Relaxed point defects in ZrN4TiZn2 (Pc)

Each is one defect in a periodic cell, named by the atoms that it adds and removes. Nearby atoms may have rearranged, and its site needn't be the most stable one. Unless it was free, the lattice is the bulk crystal's, which may come from another functional.

N in place of one Zn atom (N65Ti16Zn31Zr16, charge -1), loosely relaxed in r2SCAN:
128
Lattice="-10.4989 -6.528 0.0046 10.4989 -6.528 -0.0046 -0.0246 -6.528 11.3288" pbc="T T T"
Zr 0.04 -10.581 0.004
Zr -0.106 -4.047 0.045
Zn -4.911 -6.021 0.703
N -1.317 -12.229 0.946
N -1.307 -8.993 0.936
Ti 5.625 -8.888 0.895
N -6.911 -5.781 0.922
N -1.255 -5.813 0.897
N 3.534 -5.783 0.918
Zn 5.59 -5.717 0.906
N -1.265 -2.361 0.889
Ti -4.908 -9.008 0.964
N -6.843 -8.926 1.024
N 3.688 -8.922 1.01
N -3.95 -4.209 1.214
N -4.271 -7.473 1.85
N 6.249 -7.377 1.814
Zn 8.164 -7.368 1.843
N -4.301 -10.572 1.934
Zn -2.354 -10.618 1.868
N 0.985 -10.619 1.905
Zn 3.001 -10.62 1.908
N 1.063 -7.358 1.896
N -9.438 -7.346 1.899
Ti -7.499 -7.347 1.905
Zn -2.35 -7.32 1.856
Ti 3.008 -7.348 1.898
N 0.921 -4.086 1.892
Zn 2.938 -4.093 1.909
N 6.061 -10.32 2.251
Zr -0.019 -12.227 2.808
Zr 0.016 -8.995 2.832
Zr -0.134 -5.657 2.791
Zr -0.099 -2.509 2.826
N 3.548 -7.29 3.745
Zn 5.609 -7.326 3.732
N -1.366 -13.874 3.784
N -6.854 -10.673 3.842
Ti -4.919 -10.625 3.792
N -1.342 -10.613 3.762
N -6.968 -7.281 3.752
Zn -4.916 -7.332 3.762
N -1.368 -7.339 3.779
N 3.597 -10.676 3.895
N -1.282 -4.088 3.86
Ti 5.492 -10.603 4.097
Zn -2.378 -12.255 4.713
Ti 2.956 -12.276 4.747
N -4.301 -12.163 4.658
N 1.023 -12.24 4.722
N -9.538 -8.953 4.717
Zn -7.535 -8.976 4.743
Zn -2.374 -8.965 4.692
N 0.946 -8.971 4.733
Zn 8.146 -9.021 4.711
N -4.293 -5.67 4.714
Zn -2.368 -5.666 4.724
N 1.052 -5.729 4.707
Ti 2.996 -5.728 4.717
N -4.318 -9.035 4.752
N 6.208 -8.975 4.842
Zn 2.945 -8.942 4.771
Zr -0.037 -13.907 5.643
Zr -0.032 -7.353 5.637
Zr -0.023 -10.586 5.674
Zr 0.064 -4.061 5.652
N -1.323 -15.501 6.612
N -6.972 -12.312 6.576
N 3.518 -12.3 6.587
Zn -4.918 -12.24 6.577
N -1.366 -12.241 6.614
Zn 5.575 -12.248 6.635
N -1.354 -8.977 6.593
Ti -4.916 -8.95 6.61
N -1.342 -5.717 6.625
N -6.849 -8.909 6.678
N 3.646 -8.912 6.696
Ti 5.586 -8.935 6.678
N -4.277 -13.915 7.492
N 1.04 -13.871 7.544
Zn -2.378 -10.618 7.546
Zn 8.149 -10.613 7.537
N -4.293 -7.407 7.472
N 1.034 -7.355 7.542
Zn -2.353 -13.871 7.566
Ti 2.989 -13.865 7.562
N -9.518 -10.618 7.582
Zn -7.505 -10.615 7.577
N 0.946 -10.615 7.552
Zn 2.956 -10.61 7.592
N -4.322 -10.543 7.564
N 6.199 -10.543 7.608
Zn -2.37 -7.34 7.554
Ti 2.981 -7.333 7.56
Zr 0.019 -15.534 8.513
Zr -0.028 -12.224 8.49
Zr -0.008 -9.002 8.517
Zr -0.015 -5.69 8.478
N -1.331 -17.138 9.436
Zn -4.932 -13.908 9.374
N -1.342 -13.881 9.435
N -6.979 -13.802 9.414
N 3.515 -13.782 9.407
Zn 5.573 -13.822 9.375
Ti -4.892 -10.598 9.426
N -1.369 -10.612 9.431
N -1.344 -7.331 9.433
N -6.824 -10.659 9.505
N 3.652 -10.656 9.516
Ti 5.588 -10.617 9.464
N -4.29 -12.212 10.209
N 6.21 -12.156 10.318
N -4.33 -8.968 10.316
N -4.307 -15.561 10.44
Zn -2.352 -15.493 10.385
N 0.989 -15.526 10.377
Zn 2.996 -15.491 10.402
Zn -2.375 -12.264 10.428
N -9.426 -12.215 10.373
Ti -7.49 -12.23 10.386
N 1.033 -12.218 10.371
Ti 2.976 -12.227 10.394
Zn 8.138 -12.247 10.389
N 0.95 -8.994 10.381
Zn 2.948 -8.969 10.409
Zn -2.39 -8.939 10.395
Zr 0.029 -13.881 11.314
Zr 0.016 -7.38 11.308

N in place of one Zn atom (N65Ti16Zn31Zr16, charge -3), loosely relaxed in r2SCAN:
128
Lattice="-10.4989 -6.528 0.0046 10.4989 -6.528 -0.0046 -0.0246 -6.528 11.3288" pbc="T T T"
Zr 0.041 -10.589 0.013
Zr -0.221 -4.106 0.088
N -1.277 -5.993 0.763
N -1.333 -12.209 0.948
N -1.321 -9.034 0.928
N -6.954 -5.791 0.912
N 3.528 -5.752 0.903
Zn 5.576 -5.716 0.916
N -1.255 -2.207 0.894
Ti -4.928 -8.97 0.951
Ti 5.564 -8.951 0.984
N -6.853 -8.92 1.013
N 3.612 -8.864 1.005
Zn -4.802 -5.654 0.966
N -1.793 -4.867 1.401
N -4.317 -7.418 1.815
N 6.187 -7.383 1.844
Zn -2.363 -10.652 1.878
N 0.988 -10.619 1.903
Zn 3.046 -10.603 1.914
N -4.313 -10.541 1.935
Zn -2.413 -7.584 1.912
N 1.055 -7.371 1.891
N -9.434 -7.347 1.911
Ti -7.494 -7.332 1.907
Ti 2.978 -7.308 1.899
Zn 8.108 -7.342 1.862
N 0.916 -4.088 1.885
Zn 2.901 -4.082 1.904
N 5.91 -10.493 1.975
Zr -0.254 -5.637 2.727
Zr -0.015 -12.237 2.794
Zr 0.05 -8.993 2.832
Zr -0.162 -2.522 2.808
N -1.377 -13.84 3.791
N -6.863 -10.661 3.842
Ti -4.934 -10.606 3.791
N -1.343 -10.604 3.764
Ti 5.55 -10.582 3.799
N -6.962 -7.256 3.758
Zn -4.909 -7.306 3.753
N -1.408 -7.339 3.756
N 3.523 -7.268 3.76
Zn 5.579 -7.313 3.755
N 3.595 -10.651 3.894
N -1.275 -4.006 3.994
Zn -2.388 -12.233 4.709
N 1.021 -12.219 4.717
Ti 2.973 -12.234 4.737
N -4.314 -12.141 4.67
Zn -2.378 -8.964 4.703
N 0.936 -8.961 4.738
Zn 8.108 -8.987 4.712
N -9.529 -8.932 4.703
Zn -7.528 -8.949 4.736
N 1.023 -5.722 4.695
Ti 2.964 -5.715 4.717
N -4.32 -5.629 4.66
Zn -2.4 -5.596 4.699
N -4.327 -9.021 4.761
N 6.166 -8.986 4.792
Zn 2.95 -8.944 4.759
Zr -0.038 -13.901 5.626
Zr -0.057 -7.332 5.631
Zr 0.095 -4.05 5.63
Zr -0.026 -10.579 5.674
N -1.332 -15.473 6.611
N -6.991 -12.304 6.579
N 3.517 -12.295 6.59
Zn -4.935 -12.243 6.589
N -1.377 -12.228 6.602
Zn 5.578 -12.241 6.573
Ti -4.919 -8.958 6.625
N -1.375 -8.969 6.588
Ti 5.572 -8.95 6.635
N -1.359 -5.723 6.618
N -6.847 -8.91 6.681
N 3.635 -8.906 6.691
N -4.315 -13.928 7.504
Zn -2.384 -13.877 7.505
N 1.044 -13.864 7.532
Zn -2.384 -10.606 7.532
Zn 8.146 -10.605 7.495
N -4.315 -7.408 7.492
N 1.015 -7.357 7.534
Ti 2.994 -13.858 7.561
N -9.523 -10.61 7.601
Zn -7.515 -10.61 7.595
N 0.938 -10.6 7.551
Zn 2.953 -10.606 7.582
N -4.332 -10.547 7.599
N 6.193 -10.545 7.591
Zn -2.388 -7.333 7.555
Ti 2.965 -7.333 7.559
Zr 0.005 -15.522 8.504
Zr 0.003 -12.217 8.477
Zr -0.03 -8.99 8.54
Zr -0.029 -5.678 8.478
N -1.346 -17.141 9.421
Zn -4.95 -13.873 9.426
N -1.368 -13.899 9.378
Zn 5.578 -13.855 9.422
N -6.995 -13.809 9.409
N 3.525 -13.784 9.405
N -1.403 -10.62 9.426
N -1.36 -7.332 9.424
N 3.658 -10.652 9.501
N -6.832 -10.65 9.521
Ti -4.909 -10.604 9.472
Ti 5.589 -10.62 9.45
Zn -2.442 -12.338 10.142
N -4.333 -12.178 10.329
N 1.045 -12.229 10.335
N 6.206 -12.162 10.323
N -4.317 -15.56 10.428
Zn -2.362 -15.516 10.357
N 0.969 -15.532 10.361
Zn 2.965 -15.476 10.403
Zn 8.137 -12.258 10.398
N -9.431 -12.196 10.354
Ti -7.492 -12.234 10.399
Ti 2.969 -12.221 10.387
N -4.329 -9.02 10.436
N 0.928 -9.006 10.373
Zn 2.927 -8.98 10.404
Zn -2.392 -8.921 10.475
Zr 0.018 -13.868 11.318
Zr 0.053 -7.395 11.321

N in place of one Zn atom (N65Ti16Zn31Zr16, charge +2, atomic moments summing to 0.8 μB), loosely relaxed in r2SCAN:
128
Lattice="-10.4989 -6.528 0.0046 10.4989 -6.528 -0.0046 -0.0246 -6.528 11.3288" pbc="T T T"
Zr 0.014 -10.587 0.002
Zr -0.021 -4.072 0.004
Zn 5.457 -5.448 0.762
N -1.353 -8.983 0.929
Ti -4.92 -8.904 0.928
N -6.971 -5.771 0.92
N 3.526 -5.795 0.927
Zn -4.923 -5.697 0.921
N -1.38 -5.713 0.944
N -1.359 -2.438 0.948
N -1.351 -12.248 0.959
N -6.847 -8.911 1.004
Ti 5.589 -8.944 1.035
N 3.712 -8.922 1.051
N -4.31 -7.384 1.82
Zn -2.358 -10.61 1.864
N 0.975 -10.605 1.893
N -4.323 -10.505 1.91
N -9.444 -7.359 1.885
N 0.994 -7.357 1.871
Ti -7.487 -7.336 1.901
Zn -2.387 -7.346 1.885
Ti 2.937 -7.343 1.913
Zn 8.296 -7.342 1.898
Zn -2.376 -4.089 1.882
N 0.952 -4.109 1.882
Zn 2.949 -4.076 1.89
N -4.328 -3.982 1.927
Zn 2.997 -10.621 1.953
N 6.323 -7.325 2.214
Zr 0.055 -12.216 2.813
Zr -0.012 -9 2.842
Zr -0.059 -5.701 2.817
Zr 0.038 -2.494 2.853
N 5.886 -6.69 3.2
Ti -4.949 -10.575 3.721
Zn -4.926 -7.337 3.743
N 3.384 -7.242 3.727
N -1.316 -13.904 3.783
N -6.815 -10.663 3.822
N -1.364 -10.64 3.763
Ti 5.583 -10.642 3.831
N -1.38 -7.357 3.776
N -6.974 -7.29 3.754
N -1.346 -4.092 3.762
N 3.645 -10.669 3.881
N -4.172 -12.473 4.105
Zn -2.25 -12.307 4.688
Ti 3.01 -12.255 4.744
N 1.049 -12.244 4.724
N -4.328 -9.104 4.744
N -9.525 -8.999 4.739
Zn -2.375 -8.984 4.7
N 0.943 -8.976 4.721
Zn 8.113 -8.984 4.704
Zn 3.003 -8.944 4.737
N -4.318 -5.696 4.674
Zn -2.4 -5.727 4.733
N 0.994 -5.714 4.716
Ti 2.938 -5.716 4.707
N 6.213 -9.179 4.84
Zn -7.513 -8.966 4.764
Zr -0.048 -7.378 5.645
Zr 0.011 -13.923 5.656
Zr 0.014 -10.588 5.672
Zr -0.032 -4.075 5.681
N -1.332 -15.509 6.605
N -6.984 -12.314 6.554
N -1.4 -12.256 6.58
N 3.517 -12.327 6.599
Zn 5.58 -12.273 6.591
Ti -4.941 -8.984 6.628
N -1.368 -8.988 6.593
Ti 5.564 -8.992 6.605
N -1.378 -5.725 6.621
N -6.86 -8.93 6.694
N 3.619 -8.928 6.684
Zn -5.048 -12.286 6.915
N -4.295 -13.965 7.49
Zn -2.38 -13.895 7.543
Zn -2.389 -10.618 7.522
Zn 8.105 -10.621 7.534
N -4.325 -7.459 7.514
N 1.009 -7.363 7.544
Ti 2.96 -7.361 7.549
N 1.025 -13.876 7.559
Ti 2.986 -13.875 7.575
N -9.556 -10.628 7.567
Zn -7.556 -10.619 7.584
N -4.343 -10.571 7.609
N 0.931 -10.63 7.562
Zn 2.953 -10.629 7.575
N 6.163 -10.582 7.605
Zn -2.4 -7.354 7.555
Zr -0.009 -15.542 8.506
Zr -0.062 -12.231 8.483
Zr -0.029 -9.013 8.501
Zr -0.048 -5.701 8.476
N -1.354 -17.144 9.437
Zn -4.938 -13.877 9.421
N -1.384 -13.873 9.441
Zn 5.549 -13.866 9.424
N -6.996 -13.807 9.4
N 3.5 -13.805 9.432
N -1.387 -10.612 9.43
Ti 5.56 -10.622 9.433
N -6.853 -10.656 9.523
N 3.628 -10.683 9.518
Ti -4.93 -10.583 9.506
N -1.376 -7.35 9.453
Zn -2.395 -15.509 10.35
N -4.35 -12.155 10.319
N 6.196 -12.182 10.323
N -4.339 -15.562 10.412
N 0.945 -15.499 10.402
Zn 2.964 -15.496 10.437
Ti 2.945 -12.251 10.389
Zn 8.119 -12.253 10.382
N -9.469 -12.241 10.382
Ti -7.508 -12.245 10.393
Zn -2.423 -12.244 10.38
N 0.994 -12.238 10.376
Zn -2.391 -8.961 10.383
N 0.93 -8.988 10.388
Zn 2.944 -8.971 10.395
N -4.344 -8.991 10.538
Zr -0.078 -13.904 11.303
Zr -0.008 -7.368 11.294

N in place of one Zn atom (N65Ti16Zn31Zr16, charge -2, atomic moments summing to 0.7 μB), loosely relaxed in r2SCAN:
128
Lattice="-10.4989 -6.528 0.0046 10.4989 -6.528 -0.0046 -0.0246 -6.528 11.3288" pbc="T T T"
Zr 0.045 -10.587 0.008
Zr -0.11 -4.052 0.044
Zn -4.879 -5.954 0.703
N -1.319 -12.228 0.946
N -1.304 -8.994 0.935
Ti 5.63 -8.956 0.941
N -6.915 -5.787 0.913
N -1.241 -5.819 0.898
N 3.531 -5.781 0.919
Zn 5.593 -5.734 0.914
N -1.243 -2.355 0.888
Ti -4.91 -9 0.958
N -6.845 -8.926 1.021
N 3.677 -8.927 1.016
N -3.974 -4.225 1.148
N -4.275 -7.467 1.831
N 6.249 -7.384 1.814
Zn 8.157 -7.377 1.846
N -4.306 -10.568 1.931
Zn -2.359 -10.618 1.866
N 0.987 -10.618 1.907
Zn 3.029 -10.626 1.938
N 1.068 -7.364 1.895
Ti 3.016 -7.354 1.9
N -9.433 -7.34 1.895
Ti -7.49 -7.34 1.904
Zn -2.354 -7.31 1.852
N 0.917 -4.085 1.895
Zn 2.938 -4.091 1.909
N 6.158 -10.336 2.307
Zr -0.012 -12.232 2.807
Zr 0.016 -8.991 2.832
Zr -0.13 -5.671 2.79
Zr -0.096 -2.494 2.824
N -6.959 -7.268 3.749
Zn 5.627 -7.339 3.731
N -1.366 -13.871 3.785
N -6.856 -10.668 3.843
Ti -4.92 -10.617 3.788
N -1.341 -10.613 3.76
Zn -4.904 -7.311 3.753
N -1.375 -7.341 3.778
N 3.553 -7.292 3.75
N 3.579 -10.674 3.912
N -1.253 -4.084 3.864
Ti 5.525 -10.585 4.024
Zn -2.382 -12.253 4.711
Ti 2.961 -12.258 4.748
N -4.305 -12.154 4.655
N 1.016 -12.235 4.724
N -9.532 -8.951 4.721
Zn -7.522 -8.957 4.739
N -4.321 -9.027 4.75
Zn -2.378 -8.966 4.693
N 0.937 -8.97 4.736
Zn 8.132 -9.031 4.687
N -4.294 -5.665 4.716
N 1.053 -5.728 4.708
Ti 2.999 -5.73 4.714
Zn -2.376 -5.647 4.7
Zn 2.946 -8.949 4.773
N 6.204 -8.951 4.87
Zr -0.04 -13.906 5.64
Zr -0.039 -7.348 5.636
Zr -0.024 -10.587 5.68
Zr 0.068 -4.059 5.657
N -1.321 -15.501 6.609
N -6.975 -12.311 6.575
N 3.512 -12.299 6.597
Zn -4.918 -12.24 6.577
N -1.373 -12.241 6.615
Zn 5.572 -12.248 6.615
N -1.361 -8.975 6.594
Ti -4.919 -8.947 6.612
N -1.345 -5.716 6.623
N -6.852 -8.905 6.679
N 3.632 -8.909 6.702
Ti 5.579 -8.943 6.678
N -4.28 -13.92 7.478
N 1.035 -13.87 7.543
Zn -2.387 -10.619 7.549
Zn 8.144 -10.612 7.524
N -4.303 -7.406 7.481
N 1.026 -7.354 7.539
Zn -2.36 -13.872 7.567
Ti 2.985 -13.862 7.567
N -9.514 -10.619 7.589
Zn -7.501 -10.614 7.579
N 0.937 -10.612 7.559
Zn 2.951 -10.609 7.593
N 6.198 -10.554 7.614
N -4.329 -10.536 7.562
Zn -2.38 -7.336 7.555
Ti 2.974 -7.333 7.56
Zr 0.017 -15.53 8.51
Zr -0.035 -12.226 8.491
Zr -0.019 -8.996 8.519
Zr -0.019 -5.691 8.477
N -1.329 -17.138 9.433
Zn -4.933 -13.926 9.361
N -1.34 -13.881 9.438
N -6.984 -13.813 9.411
N 3.509 -13.787 9.413
Zn 5.571 -13.837 9.397
Ti -4.891 -10.608 9.436
N -1.369 -10.608 9.431
N -1.349 -7.329 9.436
N -6.829 -10.664 9.507
N 3.648 -10.662 9.516
Ti 5.584 -10.624 9.463
N -4.284 -12.239 10.147
N 6.206 -12.16 10.322
N -4.334 -8.975 10.333
N -4.305 -15.57 10.433
Zn -2.352 -15.49 10.385
N 0.985 -15.526 10.376
Zn 2.999 -15.5 10.411
N -9.427 -12.215 10.368
Ti -7.485 -12.236 10.386
N 1.031 -12.219 10.367
Ti 2.974 -12.231 10.397
Zn 8.133 -12.248 10.39
N 0.945 -8.993 10.378
Zn 2.945 -8.974 10.41
Zn -2.4 -8.95 10.427
Zn -2.385 -12.244 10.451
Zr 0.031 -13.877 11.317
Zr 0.017 -7.375 11.311

N in place of one Zr atom (N65Ti16Zn32Zr15, charge +1), loosely relaxed in r2SCAN:
128
Lattice="-10.4989 -6.528 0.0046 10.4989 -6.528 -0.0046 -0.0246 -6.528 11.3288" pbc="T T T"
N 0.895 -10.582 0.014
Zr -0.16 -7.418 0.043
Zr -0.148 -0.802 0.027
N -6.971 -5.766 0.921
N 3.519 -5.795 0.924
Zn -4.909 -5.717 0.916
N -1.333 -5.711 0.935
Zn 5.585 -5.72 0.919
N -1.324 -2.451 0.925
N -1.472 -12.359 1.011
Ti -4.921 -8.961 0.966
Ti 5.579 -8.977 0.951
N -6.86 -8.91 1.026
N 3.63 -8.931 1.003
N -1.456 -8.843 1.001
N 0.874 -10.604 1.354
Zn -2.348 -10.605 1.71
N -4.356 -7.398 1.838
N 6.139 -7.435 1.829
N -4.304 -10.55 1.926
Zn 3.06 -10.614 1.905
N 1.015 -7.373 1.865
Zn 8.05 -7.397 1.903
N -9.481 -7.323 1.87
Ti -7.514 -7.336 1.896
Zn -2.45 -7.283 1.912
Ti 2.98 -7.347 1.896
Zn -2.364 -4.083 1.872
N 0.982 -4.083 1.896
Zn 3.008 -4.091 1.919
N -4.313 -4.025 1.941
Zr -0.159 -12.256 2.735
Zr -0.125 -8.968 2.776
Zr 0.003 -5.687 2.81
Zr 0.034 -2.47 2.845
N -1.301 -10.614 3.713
N -6.987 -7.28 3.744
N 3.514 -7.273 3.741
N -1.336 -13.864 3.772
N 3.621 -10.66 3.828
Ti -4.894 -10.622 3.784
Ti 5.577 -10.618 3.794
Zn -4.927 -7.339 3.764
N -1.338 -7.347 3.771
Zn 5.571 -7.34 3.759
N -1.325 -4.079 3.762
N -6.83 -10.669 3.853
N 1.023 -12.231 4.647
Zn -2.378 -12.255 4.727
Ti 2.973 -12.252 4.71
N -4.296 -12.175 4.659
N -9.525 -8.975 4.732
Zn -2.371 -8.96 4.714
N 0.941 -8.977 4.652
Zn 2.956 -8.955 4.741
Zn 8.128 -8.975 4.697
Zn -2.378 -5.706 4.711
N 1.047 -5.701 4.71
Ti 3.008 -5.711 4.726
N -4.305 -5.638 4.655
Zn -7.498 -8.974 4.751
N -4.308 -9.033 4.767
N 6.182 -9.034 4.765
Zr 0.019 -13.879 5.649
Zr 0.027 -10.585 5.641
Zr 0.015 -7.375 5.645
Zr 0.021 -4.06 5.677
N -1.328 -15.499 6.602
N -6.983 -12.301 6.587
Zn -4.921 -12.255 6.586
N -1.345 -12.254 6.602
N 3.49 -12.33 6.566
Zn 5.556 -12.263 6.571
Ti -4.917 -8.969 6.627
N -1.327 -8.97 6.584
Ti 5.543 -8.954 6.619
N -1.354 -5.719 6.599
N -6.854 -8.928 6.69
N 3.608 -8.896 6.685
N -4.316 -13.947 7.504
Zn -2.392 -13.868 7.541
Zn -2.36 -10.619 7.524
Zn 8.036 -10.623 7.474
N -4.312 -7.418 7.493
Zn -2.389 -7.348 7.534
N 1.016 -13.924 7.574
Ti 2.971 -13.89 7.559
N -9.577 -10.612 7.599
Zn -7.556 -10.615 7.576
N -4.306 -10.557 7.592
N 0.946 -10.612 7.554
Zn 2.969 -10.624 7.576
N 6.105 -10.554 7.572
N 1.016 -7.305 7.569
Ti 2.966 -7.314 7.572
Zr -0.14 -15.588 8.506
Zr -0.006 -12.237 8.493
Zr 0.012 -8.974 8.512
Zr -0.172 -5.633 8.495
N -1.473 -17.135 9.291
Zn -4.932 -13.873 9.425
N -7.04 -13.76 9.448
N 3.486 -13.831 9.422
Zn 5.583 -13.844 9.415
Ti -4.907 -10.618 9.445
N -1.334 -10.612 9.431
N -1.331 -13.907 9.466
N -6.846 -10.656 9.506
N 3.606 -10.674 9.526
Ti 5.545 -10.617 9.456
N -1.355 -7.309 9.453
N -4.317 -12.17 10.32
N 6.173 -12.156 10.323
N -4.347 -15.561 10.435
Zn -2.377 -15.643 10.449
Zn 3.04 -15.501 10.404
N 1.015 -12.279 10.396
Ti 2.966 -12.259 10.405
Ti -7.505 -12.195 10.414
Zn -2.391 -12.23 10.375
N -4.328 -9.029 10.426
Zn -2.386 -8.979 10.355
Zn 2.946 -8.964 10.424
N 0.927 -8.912 10.408
Zn 8.119 -12.109 10.451
N 0.972 -18.327 10.625
N 0.866 -15.957 10.661
Zr 0.037 -10.584 11.322

N in place of one Zr atom (N65Ti16Zn32Zr15, charge -1), loosely relaxed in r2SCAN:
128
Lattice="-10.4989 -6.528 0.0046 10.4989 -6.528 -0.0046 -0.0246 -6.528 11.3288" pbc="T T T"
Zr -0.297 -10.691 0.121
N -6.969 -5.77 0.92
N 3.523 -5.765 0.923
Zn -4.904 -5.724 0.922
Zn 5.57 -5.719 0.924
N -1.34 -2.408 0.944
N -1.384 -12.254 0.951
N -1.448 -9.093 0.994
Ti -4.911 -8.951 0.969
Ti 5.612 -8.962 0.989
N -6.848 -8.897 1.025
N 3.671 -8.928 1.034
N -1.405 -5.613 1.002
Zn -2.309 -7.336 1.719
N 0.918 -10.624 1.836
N -4.267 -7.412 1.822
N 6.203 -7.403 1.839
Zn 2.944 -10.617 1.91
Zn 8.125 -7.365 1.898
N -9.458 -7.346 1.891
Ti -7.504 -7.328 1.904
Ti 3.017 -7.322 1.935
Zn -2.381 -4.067 1.895
N 0.958 -4.09 1.888
Zn 2.965 -4.077 1.911
N -4.375 -10.559 1.952
Zn -2.448 -10.598 2.003
N 1.132 -7.369 2.048
N -4.328 -4.022 1.956
Zr -0.027 -5.763 2.705
Zr -0.016 -12.228 2.844
Zr 0.003 -8.954 2.774
Zr 0.001 -2.495 2.827
Zn -4.888 -7.329 3.738
N -1.368 -13.861 3.784
Ti -4.948 -10.607 3.812
N -1.362 -10.634 3.778
Ti 5.566 -10.619 3.802
N -6.963 -7.266 3.753
N -1.35 -7.345 3.767
N 3.546 -7.271 3.787
Zn 5.582 -7.326 3.762
N -1.345 -4.055 3.792
N 3.628 -10.664 3.853
N -6.876 -10.649 3.862
N -4.33 -12.156 4.669
Zn -2.407 -12.223 4.725
N 1.037 -12.239 4.711
Ti 2.998 -12.246 4.735
N -9.552 -8.96 4.73
Zn -2.374 -8.96 4.682
N 0.929 -8.979 4.724
Zn 2.939 -8.959 4.747
Zn 8.11 -8.98 4.673
Zn -2.376 -5.715 4.67
N 1.038 -5.711 4.719
Ti 2.984 -5.708 4.735
N -4.309 -5.636 4.668
N -4.323 -9.02 4.777
N 6.167 -9.029 4.766
Zn -7.536 -8.949 4.752
Zr -0.035 -13.863 5.615
Zr -0.018 -7.36 5.63
Zr 0.025 -4.093 5.628
Zr -0.039 -10.58 5.678
N -1.393 -15.515 6.577
N -7.013 -12.287 6.597
N 3.495 -12.324 6.594
Zn 5.559 -12.262 6.582
Zn -4.969 -12.225 6.581
N -1.393 -12.239 6.577
Ti -4.924 -8.959 6.633
N -1.35 -8.975 6.596
Ti 5.545 -8.965 6.617
N -1.368 -5.715 6.607
N -6.864 -8.909 6.693
N 3.617 -8.918 6.682
N -4.395 -13.931 7.482
Zn -2.49 -13.739 7.509
Zn 8.064 -10.719 7.491
N 0.927 -10.617 7.545
N -4.296 -7.414 7.489
Zn -2.368 -7.36 7.54
N 0.972 -13.922 7.559
Ti 2.937 -13.882 7.565
Zn -7.575 -10.596 7.58
N -4.32 -10.552 7.599
Zn -2.373 -10.632 7.558
Zn 2.938 -10.617 7.588
N 6.147 -10.556 7.589
N -9.595 -10.549 7.584
N 1.033 -7.334 7.554
Ti 2.984 -7.331 7.568
Zr -0.318 -15.478 8.344
Zr 0 -9.011 8.507
Zr 0.01 -5.659 8.492
Zr -0.032 -12.258 8.554
N -1.474 -13.87 9.302
N -1.364 -17.113 9.443
Zn -4.941 -13.852 9.43
N -7.006 -13.773 9.431
N 3.516 -13.802 9.397
Zn 5.59 -13.844 9.392
N -1.356 -10.614 9.436
N -1.379 -7.341 9.448
N -6.84 -10.683 9.5
Ti -4.886 -10.659 9.463
N 3.669 -10.622 9.501
Ti 5.589 -10.59 9.463
Zn 8.066 -12.313 10.319
N -4.261 -12.182 10.336
N 6.16 -12.163 10.327
N 1.131 -12.072 10.263
N -4.328 -15.534 10.443
Zn 3.388 -15.488 10.402
N -9.508 -12.187 10.409
Ti -7.556 -12.226 10.41
Ti 3.007 -12.201 10.388
N -4.351 -9.038 10.438
Zn -2.384 -9.007 10.392
N 0.945 -8.97 10.387
Zn 2.954 -8.953 10.41
Zn -2.374 -15.323 10.461
N 1.139 -15.329 10.486
Zn -2.314 -12.369 10.471
N 0.542 -14.483 10.967
Zr -0.013 -10.696 11.324
Zr -0.022 -7.416 11.299
